Relaxed structures: I4/mcm Mo5Si3(110) on Pm-3m YPt3(110)

3 cells of Mo5Si3(110) on 4 of YPt3(110), with [1-11] along [1-11]; the film is strained by −2.0% and −3.5% in the plane and +2.1% along its normal. The learned potential PET-MAD placed the film on the substrate, for up to three pairs of terminations. DFT then relaxed up to 6 Å on each side of the interface, with the rest of the substrate held and the rest of the film rigid, and the same atoms of each slab alone.

The interface (60 Mo, 48 Pt, 36 Si and 16 Y atoms), relaxed in r2SCAN+rVV10:
160
Lattice="4.0882 5.7816 0 -12.2647 5.7816 0 0 0 38.4" pbc="T T F"
Y -0.006 0.004 6.877
Y -8.182 5.785 6.877
Y -4.094 5.785 6.877
Y -0.006 5.785 6.877
Pt -4.087 2.889 7.094
Pt 0.001 2.889 7.094
Pt -8.175 8.671 7.094
Pt -4.087 8.671 7.094
Pt -2.046 1.423 8.233
Pt -6.133 4.36 8.233
Pt -2.045 4.36 8.233
Pt 2.043 4.36 8.233
Pt -10.222 7.205 8.233
Pt -6.134 7.205 8.233
Pt -2.046 7.205 8.233
Pt -6.133 10.141 8.233
Pt 0 0.004 9.716
Pt -8.176 5.786 9.716
Pt -4.088 5.786 9.716
Pt 0 5.786 9.716
Y -4.09 2.893 9.825
Y -0.002 2.893 9.825
Y -8.178 8.675 9.825
Y -4.09 8.675 9.825
Pt -2.044 1.435 11.237
Pt -6.133 4.347 11.238
Pt -2.045 4.347 11.238
Pt 2.043 4.347 11.238
Pt -10.22 7.217 11.237
Pt -6.132 7.217 11.237
Pt -2.044 7.217 11.237
Pt -6.133 10.128 11.238
Y -0.004 5.788 12.645
Pt -4.093 2.896 12.665
Pt 0.011 2.898 12.681
Y -12.229 5.79 12.679
Y -8.194 5.786 12.663
Y -4.098 5.78 12.68
Pt -8.153 8.682 12.733
Pt -4.117 8.667 12.745
Pt -2.014 1.446 14.094
Pt -6.199 4.287 14.093
Pt 2.083 4.327 14.078
Pt -2.041 4.352 14.122
Pt -6.128 7.214 14.125
Pt -2.082 7.239 14.142
Pt -10.202 7.278 14.164
Pt -6.123 10.113 14.18
Y -4.055 2.881 15.462
Y -0.047 2.947 15.526
Pt 0.001 5.771 15.49
Pt -8.268 5.735 15.559
Pt -3.991 5.743 15.64
Pt -12.158 5.843 15.619
Y -8.094 8.68 15.664
Y -4.228 8.63 15.787
Pt -6.061 4.186 16.757
Pt 2.101 4.573 16.751
Pt -6.178 6.82 16.84
Pt -2.156 1.533 16.918
Pt -1.95 7.011 16.964
Pt -10.382 7.421 17.002
Pt -1.914 4.385 17.186
Pt -6.096 10.462 17.293
Si 0.163 7.329 18.562
Si -9.223 9.127 18.614
Mo -4.109 4.35 18.69
Mo 0.472 4.425 18.744
Si -6.528 5.437 18.787
Mo -8.849 6.506 18.824
Mo -6.723 8.223 18.816
Mo 2.826 5.988 18.884
Mo -2.248 8.579 18.92
Mo -1.854 2.872 19.561
Mo -1.683 5.891 19.604
Mo 1.049 2.1 19.741
Mo -8.494 4.033 19.7
Mo -4.543 6.755 19.721
Mo -7.312 10.635 19.717
Mo 0.936 6.331 21.014
Mo -4.472 2.478 21.052
Si -0.254 4.063 21.122
Mo 2.336 4.406 21.097
Si -3.299 4.728 21.089
Mo -7.187 6.35 21.146
Mo -8.574 8.299 21.124
Si -0.628 0.96 21.173
Mo -5.851 4.428 21.153
Si -9.734 6.045 21.159
Si -2.905 7.893 21.2
Si -6.035 8.606 21.188
Mo 1.077 2.108 22.513
Mo -1.896 2.876 22.494
Mo -8.453 4.042 22.498
Mo -1.65 5.936 22.489
Mo -4.595 6.725 22.5
Mo -7.323 10.605 22.497
Si 0.282 7.297 23.406
Si -6.529 5.387 23.468
Si -9.252 9.244 23.451
Mo -4.085 4.218 23.569
Mo 0.572 4.615 23.554
Mo 2.712 6.148 23.556
Mo -8.966 6.548 23.578
Mo -6.814 8.084 23.585
Mo -2.138 8.471 23.56
Si -0.395 2.493 24.589
Si -1.757 4.421 24.585
Si -11.296 6.348 24.585
Si -3.121 6.348 24.589
Si -4.483 8.276 24.585
Si -5.846 10.202 24.589
Mo -2.724 2.292 25.616
Mo -7.606 4.619 25.614
Mo -5.449 6.146 25.616
Mo -0.792 6.547 25.614
Mo -10.332 8.474 25.614
Mo -8.174 10.001 25.616
Si -5.163 3.457 25.741
Si 1.65 5.384 25.741
Si -7.889 7.311 25.741
Mo -0.512 0.963 26.654
Mo -0.277 4.022 26.652
Mo -3.237 4.818 26.654
Mo -9.816 5.95 26.652
Mo -3.002 7.877 26.652
Mo -5.963 8.672 26.654
Si 1.161 2.143 28.05
Mo -4.485 2.494 28.048
Si -1.945 2.84 28.05
Si -8.378 4.071 28.05
Mo -5.842 4.415 28.049
Mo 2.329 4.422 28.048
Si -1.565 5.998 28.05
Mo -7.21 6.349 28.048
Mo 0.971 6.342 28.049
Si -4.67 6.694 28.05
Mo -8.568 8.27 28.049
Si -7.396 10.548 28.05
Mo -0.528 0.949 29.467
Mo -0.253 4.036 29.465
Mo -3.254 4.803 29.467
Mo -9.793 5.963 29.465
Mo -2.979 7.89 29.465
Mo -5.979 8.657 29.467
Mo -2.713 2.292 30.443
Mo -7.6 4.616 30.44
Mo -5.438 6.147 30.443
Mo -0.787 6.543 30.44
Mo -10.326 8.471 30.44
Mo -8.164 10.001 30.443
Si -5.158 3.453 30.498
Si 1.655 5.381 30.498
Si -7.884 7.308 30.498
Si -0.387 2.494 31.544
Si -1.751 4.417 31.547
Si -11.291 6.344 31.547
Si -3.112 6.348 31.544
Si -4.477 8.271 31.547
Si -5.838 10.203 31.544

The strained slab of I4/mcm Mo5Si3(110) alone (60 Mo and 36 Si atoms), relaxed in r2SCAN+rVV10:
96
Lattice="4.0882 5.7816 0 -12.2647 5.7816 0 0 0 25.92" pbc="T T F"
Si -6.525 5.404 6.451
Si 0.289 7.331 6.451
Si -9.251 9.258 6.451
Mo -4.12 4.208 6.714
Mo 0.607 4.671 6.713
Mo 2.694 6.135 6.714
Mo -8.932 6.599 6.713
Mo -6.845 8.062 6.714
Mo -2.118 8.526 6.713
Mo 1.047 2.098 7.541
Mo -1.832 2.928 7.541
Mo -8.492 4.025 7.541
Mo -1.679 5.952 7.541
Mo -4.558 6.783 7.541
Mo -7.283 10.637 7.541
Si -0.591 0.92 9.004
Mo -4.467 2.502 8.961
Si -0.195 4.106 9.004
Mo 2.347 4.429 8.961
Mo -5.858 4.451 8.961
Si -3.316 4.774 9.004
Si -9.734 6.034 9.004
Mo -7.193 6.357 8.961
Mo 0.956 6.378 8.961
Si -2.92 7.961 9.004
Mo -8.584 8.305 8.961
Si -6.042 8.629 9.004
Mo 1.085 2.125 10.327
Mo -1.872 2.901 10.327
Mo -8.454 4.052 10.327
Mo -1.64 5.979 10.327
Mo -4.597 6.755 10.327
Mo -7.323 10.61 10.327
Si -6.526 5.404 11.296
Si 0.288 7.331 11.296
Si -9.251 9.258 11.296
Mo -4.088 4.242 11.419
Mo 0.575 4.638 11.42
Mo 2.726 6.169 11.419
Mo -8.964 6.565 11.42
Mo -6.813 8.096 11.419
Mo -2.15 8.492 11.42
Si -0.395 2.513 12.436
Si -1.757 4.441 12.432
Si -11.296 6.368 12.432
Si -3.12 6.367 12.436
Si -4.482 8.295 12.432
Si -5.846 10.222 12.436
Mo -2.723 2.311 13.463
Mo -7.606 4.639 13.461
Mo -5.449 6.166 13.463
Mo -0.792 6.566 13.461
Mo -10.331 8.493 13.461
Mo -8.174 10.02 13.463
Si -5.163 3.476 13.588
Si 1.651 5.403 13.588
Si -7.888 7.33 13.588
Mo -0.511 0.983 14.501
Mo -0.276 4.042 14.499
Mo -3.237 4.837 14.501
Mo -9.815 5.969 14.499
Mo -3.002 7.896 14.499
Mo -5.962 8.691 14.501
Si 1.161 2.163 15.897
Mo -4.484 2.514 15.895
Si -1.944 2.859 15.897
Si -8.378 4.09 15.897
Mo -5.842 4.434 15.896
Mo 2.329 4.441 15.895
Si -1.564 6.017 15.897
Mo -7.21 6.368 15.895
Mo 0.972 6.362 15.896
Si -4.67 6.713 15.897
Mo -8.567 8.289 15.896
Si -7.395 10.568 15.897
Mo -0.528 0.968 17.314
Mo -0.253 4.055 17.312
Mo -3.253 4.822 17.314
Mo -9.792 5.982 17.312
Mo -2.979 7.909 17.312
Mo -5.979 8.677 17.314
Mo -2.712 2.312 18.29
Si -5.158 3.473 18.345
Mo -7.6 4.636 18.287
Si 1.656 5.4 18.345
Mo -5.438 6.166 18.29
Mo -0.786 6.563 18.287
Si -7.883 7.327 18.345
Mo -10.325 8.49 18.287
Mo -8.163 10.021 18.29
Si -0.387 2.513 19.391
Si -1.751 4.436 19.394
Si -11.29 6.364 19.394
Si -3.112 6.368 19.391
Si -4.477 8.291 19.394
Si -5.838 10.222 19.391

The interface (60 Mo, 48 Pt, 36 Si and 16 Y atoms), relaxed in r2SCAN+rVV10:
160
Lattice="4.0882 5.7816 0 -12.2647 5.7816 0 0 0 38.4" pbc="T T F"
Y -0.006 0.004 6.713
Y -8.182 5.785 6.713
Y -4.094 5.785 6.713
Y -0.006 5.785 6.713
Pt -4.087 2.889 6.931
Pt 0.001 2.889 6.931
Pt -8.175 8.671 6.931
Pt -4.087 8.671 6.931
Pt -2.046 1.423 8.07
Pt -6.133 4.36 8.07
Pt -2.045 4.36 8.07
Pt 2.043 4.36 8.07
Pt -10.222 7.205 8.07
Pt -6.134 7.205 8.07
Pt -2.046 7.205 8.07
Pt -6.133 10.141 8.07
Pt 0 0.004 9.553
Pt -8.176 5.786 9.553
Pt -4.088 5.786 9.553
Pt 0 5.786 9.553
Y -4.09 2.893 9.662
Y -0.002 2.893 9.662
Y -8.178 8.675 9.662
Y -4.09 8.675 9.662
Pt -2.044 1.435 11.074
Pt -6.133 4.347 11.075
Pt -2.045 4.347 11.075
Pt 2.043 4.347 11.075
Pt -10.22 7.217 11.074
Pt -6.132 7.217 11.074
Pt -2.044 7.217 11.074
Pt -6.133 10.128 11.075
Y 0.013 0.022 12.448
Pt -0.014 2.913 12.525
Y -8.14 5.781 12.544
Y -4.107 5.755 12.549
Y -0.044 5.802 12.506
Pt -8.153 8.669 12.462
Pt -4.122 2.907 12.559
Pt -4.084 8.661 12.594
Pt -2.044 1.48 13.933
Pt 2.028 4.368 13.873
Pt -6.063 10.154 13.912
Pt -6.089 7.172 13.991
Pt -2.119 7.231 14.013
Pt -10.184 7.272 13.952
Pt -6.214 4.303 14.119
Pt -2.096 4.344 14.054
Pt 0.065 0.096 15.231
Y -8.109 8.76 15.204
Y -4.137 2.843 15.404
Y 0.037 2.94 15.418
Pt -0.015 5.774 15.369
Y -4.275 8.614 15.616
Pt -4.236 5.688 15.691
Pt -7.974 5.876 15.669
Pt 2.132 4.53 16.622
Pt -1.879 1.311 16.709
Pt -6.133 10.57 16.679
Pt -2.081 6.998 16.757
Pt -10.061 7.46 16.843
Pt -2.014 4.322 17.037
Pt -6.275 3.97 17.22
Si -5.489 6.128 17.67
Pt -6.988 7.944 17.652
Si -8.244 10.026 17.926
Si -3.119 2.502 18.109
Si -0.756 5.112 18.917
Mo -0.569 2.344 18.99
Mo 1.587 3.868 19.034
Mo -7.914 5.821 19.006
Mo -3.273 6.217 19.025
Si -3.576 8.936 18.964
Si -10.407 6.944 19.051
Mo -1.162 7.818 19.072
Mo -5.969 10.062 19.14
Mo -5.686 4.537 20.007
Mo 1.139 6.437 19.965
Mo -5.464 7.59 19.963
Mo -8.451 8.344 19.995
Mo -8.255 11.442 20.041
Mo -2.743 3.799 20.088
Si -1.319 1.897 21.413
Mo 1.213 2.181 21.41
Si -4.416 2.554 21.425
Mo -8.318 4.109 21.419
Mo -0.143 4.151 21.369
Si 2.38 4.438 21.43
Si -4.045 5.745 21.423
Mo -9.693 6.053 21.419
Mo -1.484 6.063 21.384
Si -7.16 6.39 21.394
Mo -2.875 7.994 21.388
Si -6.786 9.546 21.455
Mo -2.757 3.752 22.816
Mo -5.717 4.527 22.791
Mo 1.112 6.447 22.769
Mo -5.492 7.589 22.77
Mo -8.449 8.36 22.801
Mo -8.21 11.453 22.786
Si -0.821 5.101 23.723
Si -10.372 7.019 23.747
Si -3.551 8.937 23.74
Mo -0.545 2.406 23.857
Mo 1.613 3.929 23.857
Mo -7.926 5.856 23.857
Mo -3.27 6.26 23.857
Mo -1.113 7.783 23.857
Mo -5.996 10.115 23.857
Si -2.874 2.205 24.883
Si -4.238 4.132 24.886
Si -5.6 6.06 24.883
Si 2.576 6.059 24.886
Si -6.963 7.986 24.886
Si -8.325 9.914 24.883
Mo -6.566 3.93 25.914
Mo -1.909 4.33 25.912
Mo 0.248 5.857 25.914
Mo -11.449 6.258 25.912
Mo -9.291 7.785 25.914
Mo -4.635 8.185 25.912
Si 0.533 3.168 26.039
Si -9.006 5.095 26.039
Si -2.192 7.022 26.039
Mo -1.397 1.807 26.955
Mo -4.35 2.602 26.958
Mo 2.463 4.53 26.958
Mo -4.122 5.661 26.955
Mo -7.076 6.457 26.958
Mo -6.848 9.516 26.955
Si -2.691 3.811 28.336
Si -5.778 4.451 28.334
Si 1.036 6.378 28.334
Si -5.416 7.665 28.336
Si -8.503 8.306 28.334
Si -8.141 11.52 28.336
Mo 1.207 2.208 28.353
Mo -8.332 4.135 28.353
Mo -0.139 4.123 28.355
Mo -9.678 6.05 28.355
Mo -1.518 6.062 28.353
Mo -2.865 7.977 28.355
Mo -1.416 1.865 29.744
Mo -4.324 2.542 29.742
Mo 2.489 4.469 29.742
Mo -4.141 5.72 29.744
Mo -7.05 6.396 29.742
Mo -6.867 9.574 29.744
Mo -6.514 3.929 30.7
Mo -1.939 4.326 30.701
Mo 0.3 5.856 30.7
Mo -11.478 6.253 30.701
Mo -9.24 7.783 30.7
Mo -4.665 8.181 30.701
Si 0.542 3.161 30.783
Si -8.998 5.088 30.783
Si -2.184 7.015 30.783
Si -4.227 4.129 31.726
Si 2.587 6.056 31.726
Si -6.952 7.983 31.726

The strained slab of I4/mcm Mo5Si3(110) alone (60 Mo and 36 Si atoms), relaxed in r2SCAN+rVV10:
96
Lattice="4.0882 5.7816 0 -12.2647 5.7816 0 0 0 26.88" pbc="T T F"
Si -2.879 2.214 6.577
Si -5.604 6.068 6.577
Si -8.33 9.922 6.577
Si -0.834 5.105 7.46
Si -10.373 7.032 7.46
Si -3.56 8.959 7.46
Mo -0.596 2.397 7.651
Mo 1.652 3.958 7.651
Mo -7.887 5.886 7.651
Mo -3.321 6.251 7.651
Mo -1.073 7.812 7.651
Mo -6.047 10.106 7.651
Mo -2.837 3.807 8.55
Mo -5.645 4.476 8.55
Mo 3.977 5.734 8.55
Mo 1.169 6.402 8.55
Mo -5.562 7.661 8.55
Mo -8.371 8.33 8.55
Mo 1.226 2.201 9.932
Mo -8.314 4.129 9.932
Mo -0.169 4.153 9.932
Mo -9.708 6.08 9.932
Mo -1.5 6.056 9.932
Mo -2.894 8.008 9.932
Si -1.332 1.907 9.993
Si -4.425 2.521 9.993
Si 2.388 4.448 9.993
Si -4.057 5.761 9.993
Si -7.151 6.376 9.993
Si -6.783 9.615 9.993
Mo -2.766 3.756 11.327
Mo -5.717 4.526 11.327
Mo 1.097 6.453 11.327
Mo -5.491 7.611 11.327
Mo -8.443 8.38 11.327
Mo -8.217 11.465 11.327
Si -0.834 5.104 12.283
Si -10.374 7.032 12.283
Si -3.56 8.959 12.283
Mo -0.55 2.415 12.409
Mo 1.607 3.939 12.409
Mo -7.932 5.866 12.409
Mo -3.276 6.27 12.409
Mo -1.118 7.793 12.409
Mo -6.001 10.124 12.409
Si -2.88 2.215 13.435
Si -4.244 4.141 13.438
Si -5.606 6.069 13.435
Si 2.57 6.069 13.438
Si -6.969 7.996 13.438
Si -8.331 9.924 13.435
Mo -6.572 3.94 14.466
Mo -1.915 4.34 14.464
Mo 0.242 5.867 14.466
Mo -11.454 6.267 14.464
Mo -9.297 7.794 14.466
Mo -4.641 8.194 14.464
Si 0.528 3.178 14.591
Si -9.012 5.105 14.591
Si -2.198 7.032 14.591
Mo -1.403 1.817 15.508
Mo -4.356 2.612 15.51
Mo 2.457 4.539 15.51
Mo -4.128 5.671 15.508
Mo -7.082 6.466 15.51
Mo -6.853 9.525 15.508
Mo 1.201 2.217 16.905
Si -2.696 3.821 16.888
Mo -8.338 4.145 16.905
Mo -0.145 4.133 16.907
Si -5.784 4.461 16.886
Mo -9.684 6.06 16.907
Mo -1.524 6.072 16.905
Si 1.03 6.388 16.886
Si -5.422 7.675 16.888
Mo -2.87 7.987 16.907
Si -8.509 8.315 16.886
Si -8.147 11.529 16.888
Mo -1.421 1.875 18.296
Mo -4.33 2.551 18.294
Mo 2.484 4.479 18.294
Mo -4.147 5.729 18.296
Mo -7.055 6.406 18.294
Mo -6.872 9.584 18.296
Si 0.536 3.17 19.335
Mo -6.52 3.938 19.252
Mo -1.945 4.336 19.253
Si -9.003 5.098 19.335
Mo 0.294 5.865 19.252
Mo -11.484 6.263 19.253
Si -2.19 7.025 19.335
Mo -9.245 7.793 19.252
Mo -4.67 8.19 19.253
Si -4.232 4.138 20.278
Si 2.581 6.066 20.278
Si -6.958 7.993 20.278

The interface (60 Mo, 48 Pt, 36 Si and 16 Y atoms), relaxed in r2SCAN+rVV10:
160
Lattice="4.0882 5.7816 0 -12.2647 5.7816 0 0 0 38.4" pbc="T T F"
Y -0.006 0.004 7.07
Y -8.182 5.785 7.07
Y -4.094 5.785 7.07
Y -0.006 5.785 7.07
Pt -4.087 2.889 7.288
Pt 0.001 2.889 7.288
Pt -8.175 8.671 7.288
Pt -4.087 8.671 7.288
Pt -2.046 1.423 8.427
Pt -6.133 4.36 8.427
Pt -2.045 4.36 8.427
Pt 2.043 4.36 8.427
Pt -10.222 7.205 8.427
Pt -6.134 7.205 8.427
Pt -2.046 7.205 8.427
Pt -6.133 10.141 8.427
Pt 0 0.004 9.91
Pt -8.176 5.786 9.91
Pt -4.088 5.786 9.91
Pt 0 5.786 9.91
Y -4.09 2.893 10.019
Y -0.002 2.893 10.019
Y -8.178 8.675 10.019
Y -4.09 8.675 10.019
Pt -2.044 1.435 11.431
Pt -6.133 4.347 11.432
Pt -2.045 4.347 11.432
Pt 2.043 4.347 11.432
Pt -10.22 7.217 11.431
Pt -6.132 7.217 11.431
Pt -2.044 7.217 11.431
Pt -6.133 10.128 11.432
Y -8.177 5.783 12.777
Y 0.006 0.02 12.894
Pt -4.133 2.891 12.913
Pt 0.043 2.893 12.913
Y -4.095 5.764 12.894
Y -0.001 5.783 12.857
Pt -4.094 8.647 12.899
Pt -8.172 8.7 12.899
Pt -2.045 1.498 14.265
Pt -6.193 4.276 14.338
Pt -2.045 4.287 14.265
Pt -6.149 7.192 14.279
Pt -10.162 7.292 14.338
Pt -6.118 10.158 14.279
Pt 2.118 4.393 14.429
Pt -2.121 7.173 14.43
Pt -8.178 5.784 15.591
Pt -0.001 5.784 15.707
Y -4.181 2.873 15.807
Y 0.087 2.914 15.807
Y -4.248 8.636 15.771
Y -8.02 8.716 15.771
Pt -11.918 5.77 16.04
Pt -4.442 5.8 16.044
Pt -2.09 1.221 16.905
Pt -2.004 4.57 16.904
Pt -6.339 4.122 17.2
Pt -10.02 7.45 17.2
Pt 2.208 4.376 17.447
Pt -2.215 7.196 17.449
Pt -9.487 4.92 17.727
Pt -6.876 6.652 17.729
Si -4.578 6.833 18.304
Si -7.696 10.523 18.304
Si -2.049 2.896 18.536
Si -6.137 8.677 18.536
Si -0.544 1.033 18.559
Si -3.554 4.76 18.555
Si 1.269 3.807 19.509
Si -1.279 7.768 19.51
Mo -8.535 8.447 19.474
Mo -3.74 8.909 19.473
Mo -1.052 5.069 19.597
Si -8.182 5.787 19.601
Mo 1.042 6.506 19.597
Mo -5.74 4.697 19.666
Mo -10.622 6.877 19.666
Mo 3.258 5.154 20.536
Mo -3.268 6.42 20.536
Mo -0.567 2.511 20.585
Mo -3.531 3.283 20.584
Mo -6.232 7.17 20.608
Mo -6.043 10.187 20.608
Mo -6.116 2.904 21.947
Mo 2.017 2.889 21.947
Si -2.251 1.295 21.981
Si -1.847 4.499 21.981
Mo -7.5 4.838 21.97
Mo 0.686 4.812 21.972
Si -4.94 5.187 22.01
Si -11.424 6.388 22.01
Mo -8.864 6.737 21.97
Mo -0.696 6.763 21.972
Si -4.549 8.352 21.958
Si -7.726 9.004 21.958
Mo -0.587 2.504 23.371
Mo -3.512 3.289 23.371
Mo 3.277 5.208 23.365
Mo -3.288 6.367 23.365
Mo -6.237 7.149 23.363
Mo -6.038 10.207 23.364
Si 1.357 3.86 24.305
Si -8.182 5.787 24.305
Si -1.369 7.715 24.305
Mo -5.739 4.622 24.43
Mo -1.083 5.026 24.429
Mo 1.074 6.549 24.43
Mo -10.623 6.953 24.429
Mo -8.465 8.476 24.43
Mo -3.809 8.88 24.429
Si -0.688 0.971 25.455
Si -2.051 2.897 25.459
Si -3.413 4.825 25.455
Si -4.777 6.752 25.459
Si -6.139 8.68 25.455
Si -7.502 10.606 25.459
Mo -4.377 2.695 26.477
Mo 0.28 3.098 26.476
Mo 2.436 4.622 26.477
Mo -9.259 5.025 26.476
Mo -7.103 6.549 26.477
Mo -2.446 6.952 26.476
Si -6.818 3.862 26.577
Si -0.005 5.79 26.577
Si -9.544 7.717 26.577
Mo -2.165 1.368 27.534
Mo -1.93 4.428 27.53
Mo -4.89 5.222 27.534
Mo -11.469 6.355 27.53
Mo -4.656 8.282 27.53
Mo -7.616 9.076 27.534
Si -0.492 2.552 28.891
Mo -6.144 2.908 28.908
Si -3.6 3.242 28.89
Mo -7.491 4.812 28.911
Mo 0.67 4.835 28.908
Si 3.213 5.17 28.89
Si -3.217 6.407 28.891
Mo -0.677 6.739 28.911
Mo -8.869 6.763 28.908
Si -6.326 7.097 28.89
Mo -10.216 8.666 28.911
Si -5.943 10.261 28.891
Mo -2.172 1.358 30.317
Mo -1.915 4.435 30.317
Mo -4.898 5.212 30.317
Mo -11.454 6.362 30.317
Mo -4.64 8.29 30.317
Mo -7.623 9.067 30.317
Mo -4.409 2.666 31.163
Mo 0.324 3.124 31.166
Mo 2.405 4.594 31.163
Mo -9.215 5.052 31.166
Mo -7.135 6.521 31.163
Mo -2.401 6.979 31.166
Si -6.812 3.857 31.365
Si 0.002 5.785 31.365
Si -9.537 7.712 31.365

The strained slab of I4/mcm Mo5Si3(110) alone (60 Mo and 36 Si atoms), relaxed in r2SCAN+rVV10:
96
Lattice="4.0882 5.7816 0 -12.2647 5.7816 0 0 0 25.92" pbc="T T F"
Si -0.69 0.975 6.571
Si -2.053 2.902 6.562
Si -3.416 4.829 6.571
Si -4.779 6.756 6.563
Si -6.141 8.683 6.57
Si -7.504 10.611 6.562
Si 1.353 3.866 7.529
Si -8.186 5.793 7.529
Si -1.372 7.72 7.529
Mo -5.761 4.638 7.646
Mo -1.071 5.02 7.646
Mo 1.053 6.566 7.646
Mo -10.61 6.947 7.646
Mo -8.486 8.493 7.646
Mo -3.796 8.874 7.646
Mo -0.566 2.527 8.632
Mo -3.541 3.276 8.631
Mo 3.272 5.203 8.632
Mo -3.292 6.382 8.632
Mo -6.267 7.13 8.631
Mo -6.017 10.236 8.632
Si -2.26 1.301 10.016
Mo -6.127 2.888 9.995
Mo 2.019 2.915 9.996
Si -1.848 4.502 10.016
Mo -7.52 4.842 9.996
Mo 0.686 4.815 9.995
Si -4.985 5.156 10.016
Si -11.388 6.429 10.016
Mo -8.853 6.742 9.995
Mo -0.706 6.77 9.996
Si -4.574 8.356 10.016
Si -7.711 9.01 10.016
Mo -0.594 2.506 11.388
Mo -3.515 3.297 11.388
Mo 3.299 5.224 11.388
Mo -3.319 6.361 11.388
Mo -6.24 7.151 11.388
Mo -6.045 10.215 11.388
Si 1.352 3.865 12.334
Si -8.188 5.792 12.334
Si -1.374 7.72 12.334
Mo -5.744 4.627 12.458
Mo -1.088 5.031 12.458
Mo 1.069 6.554 12.458
Mo -10.628 6.958 12.458
Mo -8.47 8.481 12.458
Mo -3.814 8.885 12.458
Si -0.693 0.976 13.484
Si -2.056 2.902 13.487
Si -3.418 4.83 13.484
Si -4.782 6.757 13.487
Si -6.144 8.684 13.484
Si -7.507 10.611 13.487
Mo -4.382 2.7 14.506
Mo 0.275 3.103 14.505
Mo 2.431 4.627 14.506
Mo -9.264 5.03 14.505
Mo -7.108 6.554 14.506
Mo -2.451 6.957 14.505
Si -6.823 3.867 14.606
Si -0.01 5.795 14.606
Si -9.549 7.722 14.606
Mo -2.17 1.373 15.563
Mo -1.935 4.433 15.559
Mo -4.895 5.227 15.563
Mo -11.474 6.36 15.559
Mo -4.661 8.287 15.559
Mo -7.621 9.081 15.563
Si -0.497 2.557 16.92
Mo -6.149 2.913 16.937
Mo 2.043 2.89 16.939
Si -3.605 3.247 16.918
Mo -7.496 4.817 16.939
Mo 0.665 4.84 16.937
Si 3.208 5.175 16.918
Si -3.222 6.412 16.92
Mo -0.682 6.744 16.939
Mo -8.874 6.768 16.937
Si -6.331 7.102 16.918
Si -5.948 10.266 16.92
Mo -2.177 1.363 18.346
Mo -1.92 4.44 18.346
Mo -4.903 5.217 18.346
Mo -11.459 6.367 18.346
Mo -4.645 8.295 18.346
Mo -7.628 9.072 18.346
Mo -4.414 2.671 19.192
Mo 0.319 3.129 19.195
Mo 2.4 4.599 19.192
Mo -9.22 5.057 19.195
Mo -7.14 6.526 19.192
Mo -2.406 6.984 19.195
Si -6.817 3.862 19.394
Si -0.003 5.79 19.394
Si -9.542 7.717 19.394
